Relaxed point defects in Tl2CdTiTe4 (I-42m)

Each is one defect in a periodic cell, named by the atoms that it adds and removes. Nearby atoms may have rearranged, and its site needn't be the most stable one. Unless it was free, the lattice is the bulk crystal's, which may come from another functional.

Tl in place of one Te atom (Cd6Te23Ti6Tl13, charge +1), relaxed in r2SCAN+rVV10:
48
Lattice="4.3086 4.3086 10.3362 -4.3086 -4.3086 10.3362 8.6172 -8.6172 0" pbc="T T T"
Te 5.809 -5.834 1.523
Te 2.779 -2.817 1.532
Ti -0.024 -0.082 3.267
Cd 4.288 -4.336 3.438
Te 7.18 -7.124 4.864
Te 1.506 -1.497 4.903
Te 2.799 -5.848 5.341
Te 5.792 -2.809 5.323
Cd -0.038 -0.047 6.827
Tl 4.239 -8.778 6.912
Tl 8.663 -4.508 6.924
Tl -0.116 -4.33 6.875
Ti 4.289 -4.34 6.882
Tl 4.156 0.069 6.943
Te 5.795 -5.868 8.404
Te 2.755 -2.832 8.41
Te 7.045 -10.185 8.835
Te 10.037 -7.188 8.78
Te 1.437 -7.15 8.765
Te 7.079 -1.568 8.784
Tl 4.065 -8.449 10.296
Tl 0.1 -4.493 10.29
Cd 4.382 -4.241 10.274
Ti 8.564 -0.051 10.331
Ti 8.541 -8.675 10.397
Tl 8.634 -4.322 10.355
Tl 4.297 -0.028 10.357
Cd -4.114 -4.165 10.591
Te 7.082 -7.089 11.907
Te 1.496 -1.536 11.908
Tl 6.452 -10.723 12.147
Te 2.848 -5.771 12.191
Te 5.826 -2.774 12.228
Te 2.734 2.695 12.257
Cd 8.666 -8.553 13.808
Ti 4.351 -4.275 13.788
Tl 8.702 -4.239 13.807
Tl 4.371 0.023 13.807
Tl 4.185 -8.311 13.858
Tl 0.25 -4.459 13.858
Te 5.846 -5.801 15.33
Te 2.794 -2.803 15.321
Te -1.534 -1.556 15.59
Te 10.091 -7.118 15.75
Cd 4.228 -4.391 17.212
Ti -0.047 -0.062 17.234
Te 7.125 -7.201 18.841
Te 1.46 -1.499 18.822

Tl in place of one Te atom (Cd6Te23Ti6Tl13, charge +3), loosely relaxed in r2SCAN+rVV10:
48
Lattice="4.3086 4.3086 10.3362 -4.3086 -4.3086 10.3362 8.6172 -8.6172 0" pbc="T T T"
Te 5.827 -5.872 1.528
Te 2.809 -2.807 1.503
Te -0.61 -0.699 2.169
Cd 4.297 -4.352 3.417
Ti 0.67 0.614 4.045
Te 7.157 -7.074 5.219
Te 2.763 -5.864 5.3
Te 1.494 -1.519 5.268
Te 5.737 -2.846 5.366
Tl -0.217 -4.364 6.81
Tl 4.239 -8.749 6.892
Ti 4.219 -4.38 6.91
Tl 4.089 -0.151 6.926
Tl 8.377 -4.467 7.001
Cd 8.629 -8.565 7.142
Te 5.708 -5.905 8.466
Te 2.716 -2.881 8.476
Te 1.434 -7.218 8.74
Te 7.069 -1.577 8.74
Te -1.592 -1.611 8.8
Te 10.108 -7.085 9.061
Cd 12.667 -4.56 9.864
Tl 0.179 -4.585 10.221
Tl 4.005 -8.539 10.299
Cd 4.364 -4.241 10.33
Tl 4.42 -0.184 10.317
Ti 8.57 -0.097 10.336
Tl 8.387 -4.309 10.427
Ti -0.089 -0.093 10.369
Te 6.93 -7.298 11.893
Te 1.363 -1.673 11.888
Tl -2.058 -2.205 11.989
Te 2.847 -5.799 12.206
Te 5.845 -2.724 12.214
Cd 0.027 0.008 13.737
Tl 4.493 0.27 13.716
Tl 0.318 -4.513 13.832
Ti 4.363 -4.253 13.75
Tl 8.867 -4.14 13.821
Tl 4.156 -8.275 13.909
Te 5.876 -5.769 15.257
Te 2.798 -2.787 15.251
Te 6.888 -10.334 15.429
Te 10.01 -7.179 15.67
Ti 8.425 -8.775 17.049
Cd 4.21 -4.399 17.134
Te 6.965 -7.173 18.545
Te 1.425 -1.633 18.517

Tl in place of one Te atom (Cd6Te23Ti6Tl13, charge -1, atomic moments summing to 1.3 μB), relaxed in r2SCAN+rVV10:
48
Lattice="4.3086 4.3086 10.3362 -4.3086 -4.3086 10.3362 8.6172 -8.6172 0" pbc="T T T"
Te 5.845 -5.791 1.506
Te 2.776 -2.818 1.52
Ti 0.111 0.077 3.241
Cd 4.3 -4.32 3.417
Te 7.195 -7.051 4.9
Te 1.562 -1.46 4.934
Te 2.808 -5.831 5.318
Te 5.785 -2.803 5.328
Cd 8.516 -8.71 6.814
Tl 4.213 -8.824 6.914
Tl -0.127 -4.359 6.901
Ti 4.28 -4.327 6.875
Tl 8.558 -4.318 6.935
Tl 4.266 -0.099 6.943
Te 5.799 -5.836 8.404
Te 2.748 -2.83 8.413
Te 7.018 -10.215 8.799
Te 9.97 -7.226 8.786
Te 1.457 -7.11 8.765
Te 7.104 -1.543 8.771
Tl 4.29 -8.394 10.34
Cd 4.36 -4.242 10.304
Ti 8.584 -0.024 10.316
Ti 8.471 -8.709 10.417
Tl 0.01 -4.452 10.372
Tl 8.784 -4.433 10.377
Tl 4.121 0.135 10.362
Cd -4.072 -4.162 10.494
Te 7.121 -7.004 11.904
Te 1.504 -1.504 11.899
Tl 6.166 -10.89 12.144
Te 2.834 -5.765 12.214
Te 5.81 -2.743 12.218
Te 2.796 2.773 12.176
Cd 8.582 -8.603 13.783
Tl 4.264 -8.527 13.836
Ti 4.339 -4.252 13.772
Tl 8.806 -4.201 13.81
Tl 4.313 0.179 13.817
Tl -0.011 -4.267 13.853
Te 5.826 -5.783 15.321
Te 2.794 -2.775 15.312
Te -1.562 -1.563 15.62
Te 10.086 -7.114 15.669
Cd 4.254 -4.332 17.207
Ti -0.044 -0.059 17.182
Te 7.139 -7.186 18.782
Te 1.456 -1.514 18.758

Tl in place of one Te atom (Cd6Te23Ti6Tl13, charge -3), loosely relaxed in r2SCAN+rVV10:
48
Lattice="4.3086 4.3086 10.3362 -4.3086 -4.3086 10.3362 8.6172 -8.6172 0" pbc="T T T"
Te 5.795 -5.788 1.472
Te 2.75 -2.831 1.506
Ti 0.242 0.229 3.108
Cd 4.311 -4.293 3.392
Te 7.23 -7.05 4.768
Te 1.566 -1.389 4.801
Te 2.835 -5.84 5.302
Te 5.799 -2.837 5.337
Cd 8.285 -8.943 6.645
Tl 4.356 -0.206 6.846
Ti 4.293 -4.349 6.893
Tl 8.449 -4.248 6.863
Tl 4.259 -8.788 6.972
Tl -0.135 -4.455 6.956
Te 5.809 -5.859 8.423
Te 2.771 -2.841 8.42
Te 9.642 -7.545 8.833
Te 1.477 -7.083 8.801
Te -1.647 -1.689 8.794
Te 7.072 -1.534 8.75
Tl 3.849 0.276 10.237
Tl 8.91 -4.727 10.291
Cd 4.356 -4.278 10.338
Ti 8.554 -0.015 10.286
Tl 4.396 -8.628 10.424
Cd -3.976 -4.004 10.418
Tl 0.029 -4.386 10.47
Ti 8.276 -8.938 10.747
Tl 6.295 -10.906 12.087
Te 7.139 -6.977 12.088
Te 1.607 -1.496 12.07
Te 2.899 2.881 12.143
Te 5.838 -2.734 12.202
Te 2.902 -5.782 12.287
Tl 8.781 -4.134 13.749
Tl 4.536 -8.797 13.805
Ti 4.389 -4.23 13.805
Tl -0.229 -4.097 13.801
Tl 4.373 0.173 13.765
Cd -0.004 -0.003 13.918
Te 5.835 -5.765 15.384
Te 2.841 -2.77 15.362
Te 1.538 1.539 15.686
Te -1.531 -1.553 15.778
Cd 4.295 -4.304 17.25
Ti 0.016 -0.001 17.241
Te 7.111 -7.164 18.784
Te 1.451 -1.541 18.788

Tl in place of one Te atom (Cd6Te23Ti6Tl13, charge +2, atomic moments summing to 0.8 μB), relaxed in r2SCAN+rVV10:
48
Lattice="4.3086 4.3086 10.3362 -4.3086 -4.3086 10.3362 8.6172 -8.6172 0" pbc="T T T"
Te 5.815 -5.842 1.532
Te 2.786 -2.788 1.501
Te 7.828 -9.358 2.128
Cd 4.283 -4.314 3.422
Ti 9.195 -7.998 3.989
Te 1.583 -1.498 5.224
Te 7.112 -7.023 5.272
Te 2.783 -5.836 5.322
Te 5.762 -2.828 5.358
Tl 4.259 -8.68 6.843
Tl -0.138 -4.341 6.758
Ti 4.251 -4.36 6.911
Tl 8.425 -4.462 7.029
Tl 4.12 -0.141 6.951
Cd -0.014 -0.039 7.088
Te 5.71 -5.89 8.505
Te 2.723 -2.882 8.481
Te 7.076 -1.595 8.741
Te 1.413 -7.215 8.753
Te -1.586 -1.651 8.782
Te 10.065 -7.143 9.05
Cd 3.91 3.909 9.826
Tl 0.161 -4.554 10.236
Tl 3.991 -8.553 10.278
Tl 4.36 -0.262 10.349
Ti 8.541 -0.091 10.342
Cd 4.368 -4.22 10.357
Ti -0.102 -0.168 10.395
Tl 8.302 -4.438 10.456
Te 6.935 -7.327 11.897
Te 1.464 -1.647 11.907
Tl -2.103 -2.298 12.021
Te 2.873 -5.795 12.226
Te 5.873 -2.706 12.225
Cd 0.009 -0.055 13.746
Tl 4.343 0.571 13.672
Tl 0.371 -4.442 13.85
Ti 4.394 -4.233 13.753
Tl 9.075 -4.181 13.764
Tl 4.195 -8.262 13.94
Te 5.913 -5.747 15.255
Te 2.842 -2.772 15.276
Te -1.7 -1.725 15.469
Te 10.017 -7.172 15.634
Ti 8.446 -8.753 17.041
Cd 4.216 -4.43 17.142
Te 6.977 -7.167 18.542
Te 1.439 -1.612 18.514

Tl in place of one Te atom (Cd6Te23Ti6Tl13, charge +4, atomic moments summing to 0.6 μB), loosely relaxed in r2SCAN+rVV10:
48
Lattice="4.3086 4.3086 10.3362 -4.3086 -4.3086 10.3362 8.6172 -8.6172 0" pbc="T T T"
Te 5.756 -5.914 1.526
Te 2.754 -2.816 1.531
Te -0.303 -0.622 2.204
Cd 4.26 -4.376 3.418
Ti 0.847 0.71 4.212
Te 7.172 -7.14 5.116
Te 1.532 -1.546 5.247
Te 2.737 -5.872 5.316
Te 5.74 -2.845 5.313
Tl 4.248 -8.733 6.897
Ti 4.229 -4.364 6.88
Tl 8.435 -4.418 6.924
Tl -0.245 -4.255 6.861
Tl 4.207 -0.138 6.914
Cd 8.612 -8.595 7.155
Te 5.728 -5.913 8.401
Te 2.716 -2.867 8.445
Te 1.399 -7.224 8.749
Te 7.028 -1.585 8.741
Te -1.601 -1.607 8.82
Te 10.111 -7.079 9.027
Tl 0.149 -4.618 10.238
Tl 3.932 -8.592 10.295
Cd 4.327 -4.31 10.283
Tl 4.343 -0.142 10.329
Ti 8.515 -0.104 10.337
Ti 8.54 -8.685 10.367
Tl 8.362 -4.406 10.361
Te 6.94 -7.255 11.885
Te 1.419 -1.626 11.878
Tl -1.958 -2.144 12.064
Te 2.802 -5.839 12.161
Te 5.788 -2.793 12.199
Cd 0.109 0.104 13.702
Tl 4.107 -8.336 13.824
Tl 0.267 -4.562 13.792
Ti 4.293 -4.319 13.751
Tl 8.497 -4.139 13.813
Tl 4.444 -0.151 13.808
Te 5.801 -5.831 15.272
Te 2.747 -2.825 15.254
Te 6.961 -10.256 15.468
Te 10.034 -7.11 15.676
Ti 8.472 -8.705 17.082
Cd 4.187 -4.4 17.158
Te 1.448 -1.587 18.542
Te 6.973 -7.146 18.6
Cd 8.627 -8.581 20.251

Tl in place of one Te atom (Cd6Te23Ti6Tl13, charge -2, atomic moments summing to 0.8 μB), relaxed in r2SCAN+rVV10:
48
Lattice="4.3086 4.3086 10.3362 -4.3086 -4.3086 10.3362 8.6172 -8.6172 0" pbc="T T T"
Te 5.794 -5.796 1.49
Te 2.739 -2.835 1.515
Ti 0.22 0.174 3.114
Cd 4.301 -4.296 3.406
Te 7.244 -7.043 4.804
Te 1.56 -1.419 4.854
Te 2.822 -5.841 5.306
Te 5.799 -2.837 5.338
Cd 8.421 -8.8 6.719
Tl 4.207 -8.777 6.944
Ti 4.289 -4.35 6.891
Tl 8.436 -4.287 6.884
Tl 4.343 -0.191 6.888
Tl -0.127 -4.455 6.971
Te 5.807 -5.867 8.413
Te 2.764 -2.846 8.421
Te 9.808 -7.406 8.815
Te 1.463 -7.1 8.79
Te -1.603 -1.653 8.823
Te 7.075 -1.542 8.758
Tl 8.856 -4.611 10.329
Cd 4.364 -4.279 10.321
Ti 8.551 -0.024 10.301
Tl 3.993 0.191 10.306
Cd 4.54 -12.685 10.436
Tl 4.325 -8.623 10.391
Tl 0.07 -4.485 10.491
Ti 8.385 -8.827 10.63
Tl 6.29 -10.928 12.039
Te 7.135 -6.988 12.028
Te 1.581 -1.503 12.015
Te 5.826 -2.742 12.203
Te 2.85 2.834 12.169
Te 2.887 -5.794 12.257
Tl 4.475 -8.67 13.791
Tl -0.186 -4.162 13.848
Ti 4.369 -4.243 13.789
Tl 8.796 -4.137 13.786
Tl 4.359 0.135 13.816
Cd 8.634 -8.592 13.872
Te 2.821 -2.777 15.341
Te 5.821 -5.781 15.362
Te 10.133 -7.095 15.724
Te -1.542 -1.551 15.684
Cd 4.27 -4.316 17.233
Ti -0.021 -0.036 17.225
Te 7.1 -7.17 18.769
Te 1.438 -1.535 18.785

Tl in place of one Cd atom (Cd5Te24Ti6Tl13, charge +1), relaxed in r2SCAN+rVV10:
48
Lattice="4.3086 4.3086 10.3362 -4.3086 -4.3086 10.3362 8.6172 -8.6172 0" pbc="T T T"
Te 5.831 -5.821 1.53
Te 2.793 -2.795 1.532
Cd 4.312 -4.307 3.426
Ti 0.001 -0.001 3.511
Te 7.105 -7.107 5.016
Te 1.518 -1.507 5.017
Te 2.821 -5.825 5.338
Te 5.801 -2.799 5.341
Tl 4.343 -8.589 6.906
Tl 0.04 -4.256 6.895
Ti 4.31 -4.314 6.892
Tl 8.57 -4.334 6.896
Tl 4.291 -0.057 6.905
Cd 0.002 0.003 6.918
Te 5.822 -5.817 8.438
Te 2.802 -2.804 8.437
Te 1.489 -7.097 8.788
Te 10.123 -7.094 8.799
Te -1.501 -1.528 8.794
Te 7.129 -1.526 8.786
Tl 4.296 -8.546 10.337
Tl 0.042 -4.323 10.347
Cd 4.313 -4.309 10.337
Tl 8.587 -4.332 10.349
Tl 4.301 -0.058 10.338
Ti 0.001 -0.005 10.328
Ti 8.615 -0.005 10.335
Te 7.105 -7.105 11.86
Te 1.519 -1.516 11.861
Te 2.82 -5.815 12.242
Te 5.794 -2.805 12.248
Te 5.8 -11.393 12.254
Te 2.824 2.77 12.253
Cd 0.005 0.002 13.741
Tl 4.256 -8.579 13.793
Tl 0.042 -4.336 13.781
Ti 4.306 -4.314 13.813
Tl 8.549 -4.262 13.784
Tl 4.365 -0.069 13.795
Te 5.828 -5.829 15.334
Te 2.793 -2.79 15.334
Te 10.111 -7.091 15.639
Te -1.493 -1.527 15.631
Ti 0.001 -0.006 17.142
Cd 4.311 -4.31 17.23
Te 7.105 -7.096 18.723
Te 1.527 -1.522 18.723
Tl 0.005 -0.003 20.656

Tl in place of one Cd atom (Cd5Te24Ti6Tl13, charge -1), relaxed in r2SCAN+rVV10:
48
Lattice="4.3086 4.3086 10.3362 -4.3086 -4.3086 10.3362 8.6172 -8.6172 0" pbc="T T T"
Te 5.834 -5.824 1.525
Te 2.787 -2.799 1.526
Cd 4.313 -4.308 3.435
Ti -0.009 -0.012 3.716
Te 7.07 -7.058 5.154
Te 1.554 -1.556 5.16
Te 2.827 -5.824 5.345
Te 5.793 -2.795 5.347
Tl 4.329 -8.668 6.891
Tl -0.028 -4.313 6.883
Ti 4.309 -4.311 6.908
Tl 8.638 -4.272 6.883
Tl 4.309 0.019 6.889
Cd 0.002 0.003 6.986
Te 5.817 -5.805 8.466
Te 2.808 -2.809 8.465
Te 1.482 -7.114 8.767
Te 10.134 -7.074 8.847
Te -1.514 -1.547 8.847
Te 7.136 -1.509 8.763
Tl 4.285 -8.64 10.349
Cd 4.313 -4.305 10.347
Ti 0.001 -0.004 10.344
Tl 4.308 0.041 10.348
Tl -0.066 -4.347 10.355
Tl 8.689 -4.316 10.355
Te 7.102 -7.101 11.851
Te 1.52 -1.52 11.851
Te 2.8 -5.848 12.196
Te 5.819 -2.768 12.204
Te 5.75 -11.458 12.483
Te 2.861 2.83 12.459
Ti 4.309 -4.312 13.701
Cd 0.004 0 13.732
Tl 4.3 -8.698 13.826
Tl -0.081 -4.286 13.801
Tl 8.682 -4.313 13.799
Tl 4.327 0.039 13.819
Te 5.816 -5.8 15.248
Te 2.806 -2.82 15.248
Te 10.149 -7.064 15.579
Te -1.522 -1.551 15.586
Ti 0.006 -0.001 17.019
Cd 4.311 -4.309 17.174
Te 7.085 -7.087 18.475
Te 1.542 -1.535 18.477
Tl 0.009 0.007 20.619
Ti 4.307 -4.314 20.662
